Relaxed structures from a DFT study of one H2O molecule in hydrogenated amorphous silicon carbide (SiC:H) with 42% H (modelled as Si40C44H60)

They can include metastable forms, forms that only their symmetry keeps from distorting, and reference structures, such as a clean host or a free molecule. Many lattices were held, and may come from another functional. Learned potentials proposed many of the starting structures, and made any amorphous part.

A cell of the film with one added H2O (44 C, 62 H, 1 O and 40 Si atoms), relaxed in r2SCAN+rVV10:
147
Lattice="11.3069 0.6532 0.2007 0.643 11.8084 0.0345 0.1989 0.0314 11.1319" pbc="T T T"
Si 8.939 5.255 0.317
C 3.989 2.859 0.374
H 11.129 6.173 0.518
H 3.044 10.378 0.46
C 10.316 12.17 0.531
H 3.589 1.865 0.585
C 7.171 2.27 0.75
H 1.624 6.094 0.666
Si 9.092 2.141 0.771
Si 5.688 5.445 0.908
H 5.412 6.914 0.903
Si 1.446 8.512 0.861
C 10.844 9.265 1.029
Si 6.554 0.579 1.207
C 10.322 6.089 1.256
H 1.538 4.358 1.427
C 7.441 5.126 1.588
H 5.511 10.247 1.633
H 5.205 0.716 1.777
Si 3.964 4.061 1.789
C 8.174 8.247 1.83
Si 10.062 7.821 2.015
Si 10.051 10.921 1.977
H 10.7 5.442 2.054
H 2.997 1.097 2.182
Si 7.507 3.353 2.261
C 2.201 4.496 2.284
C 9.308 2.817 2.5
C 8.208 11.414 2.511
H 10.083 3.582 2.594
C 2.135 8.511 2.59
H 2.088 5.504 2.681
Si 7.552 6.646 2.655
C 5.6 9.98 2.697
H 2.784 7.647 2.786
H 5.001 9.073 2.798
H 2.738 9.413 2.753
Si 7.478 9.732 2.988
H 1.881 3.794 3.064
C 3.458 1.128 3.173
H 9.388 2.107 3.325
H 0.438 6.203 3.251
Si 4.64 2.628 3.422
H 5.33 5.858 3.46
H 0.338 1.377 3.578
C 6.543 2.5 3.571
H 8.668 6.43 3.623
H 5.39 7.605 3.602
C 5.991 6.703 3.696
C 10.869 10.653 3.727
C 10.995 7.604 3.753
Si 0.71 8.541 3.779
Si 4.835 11.315 3.814
H 2.652 1.375 3.883
Si 7.088 0.745 4.039
H 11.436 11.564 3.982
H 1.051 0.311 4.432
O 0.363 0.992 4.466
H 8.062 4.904 4.536
H 3.749 10.62 4.589
H 3.325 5.625 4.783
C 8.013 9.644 4.89
H 0.949 4.367 4.957
C 6.13 11.935 4.969
H 9.305 1.277 5.143
H 1.29 8.695 5.144
C 4.51 3.21 5.185
Si 6.407 3.355 5.229
Si 9.621 10.674 5.192
C 8.451 0.615 5.328
Si 6.587 6.494 5.443
C 7.468 4.853 5.464
H 1.425 2.819 5.589
Si 10.384 7.174 5.582
Si 3.267 4.468 5.73
C 1.477 3.895 5.798
Si 8.268 8.026 5.816
Si 4.877 1.538 6.045
Si 6.696 10.514 6.02
H 9.472 3.338 6.094
H 2.571 0.832 6.292
H 11.461 7.9 6.302
H 5.599 9.525 6.275
H 5.467 6.569 6.416
C 6.536 2.143 6.613
Si 8.812 4.52 6.724
C 3.372 1.03 7.018
H 3.639 5.041 7.046
C 10.164 5.813 7.042
H 10.917 9.5 6.984
C 10.206 10.329 6.971
H 0.784 11.717 7.007
Si 7.775 0.848 7.077
H 11.103 2.524 7.23
Si 0.421 4.176 7.341
H 2.646 7.989 7.451
H 4.133 11.932 7.646
H 3.009 1.831 7.672
C 8.343 8.142 7.688
C 7.418 11.15 7.665
H 5.461 4.276 7.803
Si 6.421 3.171 8.048
Si 11.05 11.654 7.987
C 11.106 3.153 8.125
H 7.371 7.913 8.136
Si 8.737 9.857 8.107
H 11.499 8.421 8.209
H 6.534 6.256 8.292
C 8.066 4.002 8.357
Si 9.653 7.009 8.524
C 2.754 7.899 8.544
H 3.183 10.598 8.47
H 0.558 2.058 8.588
C 9.006 0.997 8.657
H 2.473 4.29 8.71
H 3.813 7.667 8.735
C 1.507 4.81 8.798
H 4.612 2.165 9.021
Si 9.463 2.91 9.021
C 11.211 7.889 9.13
C 5.675 1.975 9.231
Si 2.363 9.63 9.227
Si 6.483 11.922 9.2
Si 7.301 5.469 9.281
Si 1.614 6.614 9.318
H 5.138 11.298 9.317
C 11.869 10.781 9.402
H 1.016 4.362 9.682
H 5.025 4.895 9.852
C 9.13 9.772 9.947
C 8.624 6.532 10.106
Si 10.858 9.362 10.208
H 0.877 0.764 10.271
Si 9.184 11.639 10.286
C 5.984 4.734 10.367
H 3.62 3.286 10.649
Si 0.914 11.249 10.642
H 6.713 8.54 10.664
Si 5.938 2.881 10.805
C 9.809 3.562 10.783
C 7.37 11.569 10.774
H 10.905 3.67 10.859
Si 8.165 8.329 10.938
H 7.183 10.515 10.977
C 2.121 6.922 11.119
H 3.227 6.917 11.129
C 2.334 10.05 11.098

A cell of the film with one added H2O (44 C, 62 H, 1 O and 40 Si atoms), relaxed in r2SCAN+rVV10:
147
Lattice="11.3069 0.6532 0.2007 0.643 11.8084 0.0345 0.1989 0.0314 11.1319" pbc="T T T"
C 1.917 6.887 0.048
H 3.022 6.869 0.067
C 3.995 2.842 0.41
Si 8.943 5.25 0.356
H 11.129 6.168 0.55
H 3.044 10.39 0.506
H 3.598 1.847 0.62
C 10.318 12.173 0.557
H 1.604 6.108 0.738
Si 9.091 2.138 0.807
C 7.169 2.262 0.782
Si 5.686 5.433 0.948
H 5.406 6.901 0.945
Si 1.451 8.521 0.908
C 10.849 9.273 1.065
Si 6.553 0.57 1.239
C 10.326 6.088 1.293
H 1.546 4.337 1.401
C 7.443 5.116 1.618
H 5.5 10.2 1.683
H 5.202 0.697 1.81
Si 3.958 4.042 1.827
C 8.183 8.241 1.862
Si 10.072 7.824 2.049
Si 10.059 10.935 2.005
H 10.709 5.443 2.09
H 3.008 1.049 2.21
Si 7.505 3.343 2.296
C 2.181 4.462 2.28
C 9.302 2.81 2.535
C 8.211 11.409 2.541
H 10.091 3.558 2.623
C 2.136 8.532 2.636
H 2.055 5.461 2.696
Si 7.569 6.634 2.68
H 2.739 9.435 2.795
C 5.608 9.955 2.751
H 2.778 7.673 2.863
H 5.015 9.047 2.885
H 1.844 3.739 3.032
Si 7.49 9.723 3.02
C 3.438 1.094 3.214
H 9.401 2.086 3.345
H 0.472 6.247 3.277
Si 4.621 2.601 3.462
H 5.365 5.827 3.509
C 6.532 2.486 3.598
H 8.692 6.414 3.642
C 6.021 6.68 3.732
H 5.4 7.568 3.661
C 10.886 10.699 3.748
C 11.007 7.625 3.784
Si 0.711 8.575 3.818
H 2.593 1.295 3.896
Si 4.85 11.3 3.855
H 11.499 11.587 3.992
Si 7.094 0.739 4.067
H 8.105 4.852 4.555
H 3.281 5.524 4.691
H 3.785 10.614 4.663
C 8.044 9.643 4.92
H 0.923 4.203 4.979
C 6.149 11.924 5.002
H 9.29 1.315 5.174
C 4.512 3.184 5.227
H 1.214 8.766 5.197
Si 9.647 10.689 5.221
Si 6.411 3.338 5.257
C 8.46 0.624 5.363
O 3.558 8.004 5.374
C 7.508 4.818 5.482
Si 6.663 6.47 5.456
H 3.724 8.956 5.456
Si 10.429 7.174 5.617
H 1.488 2.726 5.72
Si 3.253 4.444 5.714
C 1.48 3.818 5.844
Si 8.315 8.028 5.848
H 4.245 7.574 5.906
Si 4.887 1.52 6.083
Si 6.73 10.511 6.051
H 9.507 3.317 6.157
H 2.609 0.736 6.311
H 11.521 7.879 6.334
H 5.644 9.514 6.321
H 5.568 6.526 6.468
C 6.543 2.137 6.648
Si 8.836 4.507 6.763
C 3.389 0.977 7.046
H 3.624 5.111 6.989
H 10.935 9.503 7.014
C 10.219 10.328 7.003
H 0.778 11.721 7.019
Si 7.784 0.849 7.115
C 10.186 5.806 7.077
H 11.131 2.505 7.317
Si 0.438 4.165 7.388
H 2.654 7.973 7.52
H 2.991 1.768 7.692
C 8.361 8.137 7.719
C 7.435 11.147 7.698
H 4.177 11.888 7.682
H 5.456 4.272 7.831
Si 11.059 11.652 8.021
Si 6.421 3.17 8.08
Si 8.753 9.853 8.14
C 11.116 3.154 8.195
H 7.386 7.905 8.159
H 11.52 8.407 8.248
H 6.535 6.258 8.338
C 8.068 4.001 8.391
H 3.198 10.586 8.509
Si 9.667 7.003 8.562
C 2.762 7.895 8.613
C 9.013 0.996 8.691
H 0.558 2.074 8.679
H 2.521 4.321 8.709
C 1.542 4.809 8.829
H 3.821 7.664 8.812
H 4.614 2.155 9.051
Si 9.461 2.909 9.067
C 11.223 7.885 9.172
Si 6.491 11.917 9.231
C 5.679 1.969 9.261
Si 7.305 5.467 9.321
Si 2.374 9.627 9.275
H 5.15 11.285 9.348
Si 1.622 6.61 9.376
C 11.88 10.784 9.436
H 1.087 4.327 9.714
H 5.027 4.89 9.886
C 9.14 9.769 9.979
C 8.632 6.527 10.141
Si 10.868 9.364 10.244
H 0.883 0.768 10.308
Si 9.19 11.636 10.32
C 5.985 4.727 10.402
H 3.62 3.27 10.689
H 6.723 8.534 10.696
Si 0.92 11.253 10.677
Si 5.939 2.873 10.838
C 9.807 3.561 10.823
C 7.377 11.563 10.805
H 10.903 3.665 10.9
Si 8.175 8.325 10.972
H 7.188 10.508 11.005
C 2.338 10.058 11.14

A cell of the film with one added H2O (44 C, 62 H, 1 O and 40 Si atoms), relaxed in r2SCAN+rVV10:
147
Lattice="11.3069 0.6532 0.2007 0.643 11.8084 0.0345 0.1989 0.0314 11.1319" pbc="T T T"
C 3.993 2.843 0.41
Si 8.943 5.249 0.355
H 11.13 6.168 0.549
H 3.045 10.387 0.503
H 3.595 1.848 0.62
C 10.318 12.171 0.557
H 1.611 6.105 0.736
Si 9.091 2.137 0.807
C 7.169 2.261 0.782
Si 5.686 5.432 0.948
H 5.408 6.901 0.944
Si 1.451 8.52 0.907
C 10.848 9.271 1.065
Si 6.553 0.569 1.239
C 10.327 6.087 1.292
H 1.544 4.342 1.412
C 7.444 5.115 1.617
H 5.496 10.193 1.686
H 5.202 0.696 1.81
Si 3.958 4.043 1.828
C 8.183 8.24 1.862
Si 10.072 7.823 2.048
Si 10.059 10.934 2.005
H 10.709 5.442 2.089
H 3.009 1.048 2.209
Si 7.505 3.342 2.296
C 2.185 4.466 2.288
C 9.302 2.809 2.535
C 8.211 11.408 2.541
H 10.091 3.557 2.623
C 2.136 8.531 2.635
H 2.064 5.466 2.704
Si 7.569 6.633 2.68
H 2.738 9.435 2.793
C 5.607 9.953 2.754
H 2.779 7.673 2.862
H 5.016 9.046 2.895
H 1.85 3.745 3.042
Si 7.49 9.723 3.02
C 3.439 1.094 3.213
H 9.402 2.084 3.345
H 0.472 6.247 3.276
Si 4.622 2.602 3.463
H 5.368 5.82 3.509
C 6.533 2.486 3.599
H 8.691 6.413 3.642
C 6.019 6.677 3.731
H 5.395 7.562 3.656
C 10.886 10.698 3.748
C 11.006 7.624 3.783
Si 0.711 8.574 3.817
H 2.593 1.296 3.894
Si 4.851 11.301 3.855
H 11.499 11.586 3.991
Si 7.095 0.739 4.067
H 8.101 4.854 4.556
H 3.285 5.531 4.709
H 3.783 10.621 4.665
C 8.045 9.642 4.92
H 0.925 4.205 4.979
C 6.15 11.924 5.003
H 9.29 1.314 5.174
C 4.512 3.183 5.227
H 1.214 8.763 5.196
Si 9.647 10.689 5.221
Si 6.41 3.338 5.258
C 8.461 0.623 5.364
O 3.576 8.033 5.363
H 3.703 8.992 5.43
C 7.505 4.819 5.484
Si 6.66 6.471 5.455
Si 10.428 7.172 5.616
H 1.487 2.727 5.72
Si 3.254 4.442 5.722
C 1.48 3.818 5.846
Si 8.314 8.027 5.847
H 4.274 7.638 5.908
Si 4.888 1.519 6.083
Si 6.731 10.511 6.051
H 9.505 3.317 6.154
H 2.609 0.736 6.311
H 11.523 7.875 6.333
H 5.646 9.514 6.322
H 5.563 6.532 6.466
C 6.543 2.136 6.649
Si 8.835 4.506 6.763
C 3.39 0.975 7.046
H 3.625 5.095 7.003
H 10.934 9.501 7.014
C 10.219 10.326 7.003
H 0.778 11.719 7.019
Si 7.784 0.849 7.116
C 10.185 5.804 7.078
H 11.127 2.505 7.313
Si 0.436 4.163 7.388
H 2.647 7.97 7.515
H 2.993 1.764 7.694
C 8.36 8.136 7.719
C 7.435 11.146 7.699
H 4.178 11.885 7.679
H 5.457 4.271 7.832
Si 11.058 11.651 8.021
Si 6.422 3.169 8.081
Si 8.752 9.851 8.14
C 11.114 3.152 8.193
H 7.384 7.904 8.158
H 11.519 8.406 8.248
H 6.535 6.256 8.337
C 8.069 4 8.392
H 3.197 10.582 8.506
Si 9.667 7.002 8.562
C 2.76 7.891 8.608
C 9.013 0.995 8.691
H 0.557 2.07 8.674
H 2.514 4.313 8.718
C 1.537 4.806 8.832
H 3.819 7.661 8.803
H 4.614 2.155 9.051
Si 9.462 2.908 9.067
C 11.222 7.884 9.172
Si 6.491 11.916 9.232
C 5.678 1.968 9.262
Si 7.305 5.465 9.321
Si 2.373 9.624 9.272
H 5.15 11.284 9.348
Si 1.621 6.607 9.375
C 11.879 10.783 9.435
H 1.075 4.33 9.716
H 5.027 4.889 9.886
C 9.14 9.768 9.979
C 8.632 6.526 10.14
Si 10.868 9.362 10.243
H 0.884 0.766 10.307
Si 9.19 11.635 10.32
C 5.986 4.726 10.402
H 3.619 3.271 10.689
H 6.722 8.534 10.696
Si 0.921 11.252 10.676
Si 5.938 2.872 10.838
C 9.808 3.559 10.823
C 7.377 11.562 10.805
H 10.904 3.663 10.9
Si 8.175 8.323 10.972
H 7.189 10.507 11.005
C 2.338 10.056 11.137
C 2.118 6.918 11.178
H 3.223 6.904 11.193
